Relaxed structures: P42/mnm IrO2(101) on P-4m2 AlInAs2(100) [zincblende (110)]

4 cells of IrO2(101) on 4 of AlInAs2(100), with [1-1-1] along [011]; the film is strained by +2.9% and −3.0% in the plane and +0.2% along its normal. The learned potential PET-MAD placed the film on the substrate, for up to three pairs of terminations. DFT then relaxed up to 6 Å on each side of the interface, with the rest of the substrate held and the rest of the film rigid, and the same atoms of each slab alone.

The strained slab of P42/mnm IrO2(101) alone (40 Ir and 80 O atoms), relaxed in r2SCAN+rVV10:
120
Lattice="4.1398 5.8982 0 -12.4194 5.8982 0 0 0 25.6" pbc="T T F"
O -1.172 2.207 6.946
O 1.54 2.442 6.866
O -7.381 5.156 6.946
O -4.669 5.391 6.866
O -2.207 6.63 6.946
O 0.506 6.866 6.866
O -8.416 9.579 6.946
O -5.704 9.815 6.866
Ir 0.108 3.373 7.668
Ir -3.02 5.049 7.662
Ir -6.102 6.322 7.668
Ir 2.155 6.523 7.662
Ir -0.927 7.797 7.668
Ir -9.23 7.998 7.662
Ir -4.055 9.472 7.662
Ir -7.137 10.746 7.667
O -3.714 3.312 8.389
O 1.461 4.787 8.389
O -9.924 6.261 8.39
O -4.749 7.736 8.389
O -0.201 0.127 8.453
O -6.411 3.076 8.453
O -1.236 4.551 8.453
O -7.446 7.5 8.453
O -1.915 1.436 9.446
O -8.124 4.385 9.446
O -2.949 5.859 9.446
O -9.159 8.809 9.446
O 0.556 2.774 9.479
O -5.653 5.723 9.479
O -0.479 7.197 9.479
O -6.688 10.147 9.478
Ir -0.159 1.066 10.215
Ir -3.272 2.584 10.202
Ir -6.369 4.015 10.215
Ir 1.903 4.059 10.201
Ir -9.482 5.534 10.202
Ir -1.194 5.49 10.216
Ir -4.307 7.008 10.202
Ir -7.403 8.439 10.215
O -4.622 3.672 11.038
O -1.926 3.844 11.003
O 0.553 5.146 11.038
O 3.248 5.318 11.003
O -10.832 6.621 11.038
O -8.136 6.793 11.003
O -5.656 8.096 11.038
O -2.961 8.267 11.003
O -2.858 1.823 12.014
O -0.161 2.015 11.982
O -9.068 4.772 12.014
O -6.371 4.964 11.982
O -3.893 6.247 12.014
O -1.196 6.439 11.982
O -10.103 9.196 12.014
O -7.406 9.388 11.982
Ir -1.523 3.105 12.797
Ir -4.628 4.579 12.797
Ir -7.733 6.054 12.797
Ir 0.547 6.053 12.797
Ir -10.837 7.528 12.797
Ir -2.558 7.529 12.797
Ir -5.662 9.002 12.797
Ir -8.768 10.478 12.797
O -5.381 2.919 13.591
O -2.896 4.159 13.622
O -0.207 4.394 13.591
O 2.279 5.634 13.622
O -11.591 5.868 13.591
O -9.105 7.108 13.622
O -6.416 7.343 13.591
O -3.931 8.583 13.622
O -1.119 2.346 14.598
O 1.578 2.527 14.571
O -7.329 5.295 14.598
O -4.631 5.476 14.571
O -2.154 6.77 14.598
O 0.543 6.95 14.571
O -8.364 9.719 14.598
O -5.667 9.899 14.571
Ir 0.231 3.615 15.401
Ir -2.881 5.126 15.388
Ir -5.979 6.565 15.401
Ir 2.293 6.601 15.388
Ir -0.804 8.039 15.401
Ir -9.091 8.075 15.388
Ir -3.916 9.55 15.388
Ir -7.014 10.988 15.401
O -3.574 3.422 16.134
O 1.6 4.897 16.134
O -9.784 6.371 16.134
O -4.609 7.846 16.134
O -0.079 0.346 16.154
O -6.288 3.295 16.154
O -1.114 4.769 16.154
O -7.323 7.718 16.154
O -1.805 1.63 17.155
O 0.665 2.887 17.219
O -8.015 4.579 17.155
O -5.544 5.836 17.219
O -2.84 6.053 17.155
O -0.37 7.311 17.219
O -9.05 9.002 17.155
O -6.579 10.26 17.219
Ir -0.007 1.128 17.949
Ir -3.148 2.83 17.946
Ir -6.216 4.077 17.949
Ir 2.027 4.304 17.946
Ir -1.042 5.551 17.949
Ir -9.358 5.779 17.946
Ir -4.183 7.253 17.946
Ir -7.252 8.5 17.949
O -1.841 3.977 18.703
O 3.334 5.452 18.703
O -8.051 6.926 18.703
O -2.876 8.401 18.703
O -4.561 3.776 18.785
O 0.614 5.25 18.785
O -10.77 6.725 18.785
O -5.596 8.199 18.785

The interface (24 Al, 48 As, 24 In, 40 Ir and 80 O atoms), relaxed in r2SCAN+rVV10:
216
Lattice="4.1398 5.8982 0 -12.4194 5.8982 0 0 0 50.4" pbc="T T F"
As -0.004 1.471 6.891
As -8.284 7.369 6.891
As -4.144 7.369 6.891
As -0.004 7.369 6.891
Al -2.074 2.555 7.634
Al -10.353 8.454 7.634
Al -6.213 8.454 7.634
Al -2.074 8.454 7.634
In 0.002 0.035 9.123
In -8.278 5.933 9.123
In -4.138 5.933 9.123
In 0.002 5.933 9.123
As -6.209 4.321 9.302
As -2.07 4.321 9.302
As 2.07 4.321 9.302
As -6.209 10.22 9.302
As 0 1.577 11.289
Al -2.07 2.933 11.344
As -8.28 7.475 11.289
As -4.14 7.475 11.289
As 0 7.475 11.289
Al -10.35 8.831 11.344
Al -6.21 8.831 11.344
Al -2.07 8.831 11.344
In 0 0 13.387
As -6.21 4.297 13.387
As -2.07 4.297 13.387
As 2.07 4.297 13.387
In -8.28 5.898 13.387
In -4.14 5.898 13.387
In 0 5.898 13.387
As -6.21 10.195 13.387
As 0 1.601 15.457
Al -6.21 2.949 15.457
Al -2.07 2.949 15.457
Al 2.07 2.949 15.457
As -8.28 7.499 15.457
As -4.14 7.499 15.457
As 0 7.499 15.457
Al -6.21 8.847 15.457
In 0 0 17.526
As -6.21 4.297 17.526
As -2.07 4.297 17.526
As 2.07 4.297 17.526
In -8.28 5.898 17.526
In -4.14 5.898 17.526
In 0 5.898 17.526
As -6.21 10.195 17.526
As 0 1.601 19.596
Al -6.21 2.949 19.596
Al -2.07 2.949 19.596
Al 2.07 2.949 19.596
As -8.28 7.499 19.596
As -4.14 7.499 19.596
As 0 7.499 19.596
Al -6.21 8.847 19.596
In 0 0 21.666
As -6.21 4.297 21.666
As -2.07 4.297 21.666
As 2.07 4.297 21.666
In -8.28 5.898 21.666
In -4.14 5.898 21.666
In 0 5.898 21.666
As -6.21 10.195 21.666
As 0 1.601 23.736
Al -6.21 2.949 23.736
Al -2.07 2.949 23.736
Al 2.07 2.949 23.736
As -8.28 7.499 23.736
As -4.14 7.499 23.736
As 0 7.499 23.736
Al -6.21 8.847 23.736
As -6.32 4.297 25.794
As -2.032 4.358 25.787
In -4.198 5.839 25.777
In 0.092 5.869 25.751
In -8.345 5.954 25.826
As -6.221 10.172 25.846
In -8.29 11.776 25.792
As 2.105 4.228 25.851
As 0.083 7.779 27.542
Al -2.193 8.655 27.722
As 0.019 1.559 27.844
Al -1.89 3.053 27.882
As -4.244 7.321 27.922
Al -6.232 8.738 27.873
Al 1.983 2.971 28.015
As -8.337 7.511 27.971
In -7.962 5.445 29.497
In -0.178 6.248 29.524
As 1.732 4.59 29.816
In -4.148 5.449 29.798
As -6.302 10.376 29.799
As -6.109 3.677 29.924
In 3.926 5.921 29.945
As -1.87 4.311 30.015
O -1.798 2.042 31.522
O -2.845 6.678 31.543
O -0.133 6.857 31.544
O -8.91 9.495 31.507
O 1.024 2.288 31.55
O -7.859 5.468 31.626
O -6.138 9.771 31.553
O -5.169 5.603 31.699
Ir 1.734 3.955 32.216
Ir -0.35 1.15 32.264
Ir -3.419 2.55 32.342
Ir -6.484 4.257 32.328
Ir -1.444 5.535 32.298
Ir -9.621 5.651 32.415
Ir -7.6 8.571 32.437
Ir -4.396 7.18 32.508
O -5.164 3.054 33.138
O -2.724 4.263 33.119
O -0.025 4.419 33.081
O 2.479 5.742 33.07
O -3.67 8.865 33.135
O -11.419 5.961 33.151
O -8.939 7.311 33.194
O -6.171 7.568 33.27
O -3.46 1.722 34.13
O -1.752 6.347 34.146
O -0.763 1.952 34.221
O 1.737 3.224 34.163
O -9.638 4.725 34.152
O -6.898 4.939 34.211
O -4.449 6.235 34.215
O -7.968 9.308 34.227
Ir -0.011 3.595 34.926
Ir -3.095 5.062 34.928
Ir 2.064 6.54 34.91
Ir -1.051 8.037 34.92
Ir -4.099 9.561 34.946
Ir -7.257 10.998 34.938
Ir -6.202 6.604 34.986
Ir -9.337 8.041 34.979
O -4.45 3.799 35.724
O 0.725 5.269 35.706
O -10.666 6.756 35.739
O -5.456 8.264 35.74
O -1.748 3.981 35.762
O 3.413 5.459 35.757
O -7.953 6.956 35.782
O -2.775 8.427 35.765
O -2.479 1.415 36.729
O 0.006 2.712 36.714
O -6.208 5.648 36.729
O -3.503 5.835 36.737
O -1.039 7.111 36.697
O -7.239 10.08 36.714
O -8.685 4.373 36.752
O -9.729 8.794 36.763
Ir -1.742 3.082 37.526
Ir -4.846 4.556 37.526
Ir -7.952 6.031 37.526
Ir 0.328 6.03 37.526
Ir -11.056 7.505 37.526
Ir -2.777 7.506 37.526
Ir -5.881 8.979 37.526
Ir -8.987 10.455 37.526
O 0.047 0.318 38.32
O -6.163 3.267 38.32
O -0.988 4.742 38.32
O -7.198 7.691 38.32
O -3.474 3.502 38.351
O 1.701 4.976 38.351
O -9.683 6.451 38.351
O -4.509 7.925 38.351
O -1.738 2.185 39.3
O 0.96 2.366 39.327
O -7.948 5.134 39.3
O -5.25 5.315 39.327
O -2.773 6.609 39.3
O -0.075 6.789 39.327
O -8.982 9.558 39.3
O -6.285 9.739 39.327
Ir -0.391 1.096 40.13
Ir -3.488 2.535 40.117
Ir -6.601 4.045 40.13
Ir 1.687 4.009 40.117
Ir -9.698 5.484 40.117
Ir -1.426 5.52 40.13
Ir -4.523 6.958 40.117
Ir -7.635 8.469 40.13
O -5.256 2.892 40.883
O -2.795 4.239 40.863
O -0.081 4.366 40.883
O 2.38 5.713 40.863
O -11.466 5.841 40.883
O -9.005 7.188 40.863
O -6.291 7.315 40.883
O -3.83 8.662 40.863
O -0.825 1.825 41.948
O 1.646 3.082 41.884
O -7.035 4.774 41.948
O -4.564 6.031 41.884
O -1.86 6.248 41.948
O 0.611 7.506 41.884
O -8.07 9.197 41.948
O -5.599 10.455 41.884
Ir -0.153 3.584 42.678
Ir -3.221 4.831 42.675
Ir 1.953 6.306 42.675
Ir -6.363 6.533 42.678
Ir -9.431 7.78 42.675
Ir -1.188 8.008 42.678
Ir -4.256 9.255 42.675
Ir -7.398 10.957 42.678
O -4.528 3.684 43.432
O 0.646 5.158 43.432
O -10.738 6.633 43.432
O -5.563 8.107 43.432
O -1.809 3.885 43.514
O 3.366 5.36 43.514
O -8.018 6.834 43.514
O -2.844 8.309 43.514
